Relaxed crystal structures

SrYTe2 (R-3m), relaxed in r2SCAN:
{"group": "R-3m", "cell": {"a": 4.488, "c": 22.551}, "sites": [["Sr", "3a", 0, 0, 0], ["Y", "3b", 0, 0, 0.5], ["Te", "6c", 0, 0, 0.2439]]}

Ba2YPd3 (P-4m2), relaxed in r2SCAN:
{"group": "P-4m2", "cell": {"a": 4.235, "c": 9.559}, "sites": [["Y", "1a", 0, 0, 0], ["Pd", "1b", 0.5, 0.5, 0], ["Pd", "2g", 0, 0.5, 0.2074], ["Ba", "2g", 0, 0.5, 0.6701]]}

BaY2Pd3 (Cmcm), relaxed in r2SCAN:
{"group": "Cmcm", "cell": {"a": 3.932, "b": 34.643, "c": 4.486}, "sites": [["Ba", "4c", 0, 0.7035, 0.25], ["Y", "4c", 0, 0.3914, 0.25], ["Y", "4c", 0, 0.0413, 0.25], ["Pd", "4c", 0, 0.828, 0.25], ["Pd", "4c", 0, 0.123, 0.25], ["Pd", "4c", 0, 0.4748, 0.25]]}

BaYPd3 (Immm), relaxed in r2SCAN:
{"group": "Immm", "cell": {"a": 4.13, "b": 4.167, "c": 28.04}, "sites": [["Ba", "4j", 0.5, 0, 0.3118], ["Y", "4i", 0, 0, 0.0706], ["Pd", "4j", 0.5, 0, 0.1453], ["Pd", "4i", 0, 0, 0.4269], ["Pd", "2b", 0, 0.5, 0.5], ["Pd", "2d", 0.5, 0, 0.5]]}

Ba2YPd3 (Cmcm), relaxed in r2SCAN:
{"group": "Cmcm", "cell": {"a": 4.13, "b": 35.687, "c": 4.562}, "sites": [["Ba", "4c", 0, 0.3715, 0.25], ["Ba", "4c", 0, 0.0471, 0.25], ["Y", "4c", 0, 0.7181, 0.25], ["Pd", "4c", 0, 0.1587, 0.25], ["Pd", "4c", 0, 0.7958, 0.25], ["Pd", "4c", 0, 0.4744, 0.25]]}

BaY2Pd3 (P4/mmm), relaxed in r2SCAN:
{"group": "P4/mmm", "cell": {"a": 3.589, "c": 11.081}, "sites": [["Ba", "1a", 0, 0, 0], ["Y", "2g", 0, 0, 0.3449], ["Pd", "2h", 0.5, 0.5, 0.2136], ["Pd", "1d", 0.5, 0.5, 0.5]]}

BaY2Pd3 (Cmcm), relaxed in r2SCAN:
{"group": "Cmcm", "cell": {"a": 3.875, "b": 32.337, "c": 4.75}, "sites": [["Ba", "4c", 0, 0.0494, 0.25], ["Y", "4c", 0, 0.3705, 0.25], ["Y", "4c", 0, 0.7144, 0.25], ["Pd", "4c", 0, 0.1475, 0.25], ["Pd", "4c", 0, 0.8024, 0.25], ["Pd", "4c", 0, 0.463, 0.25]]}
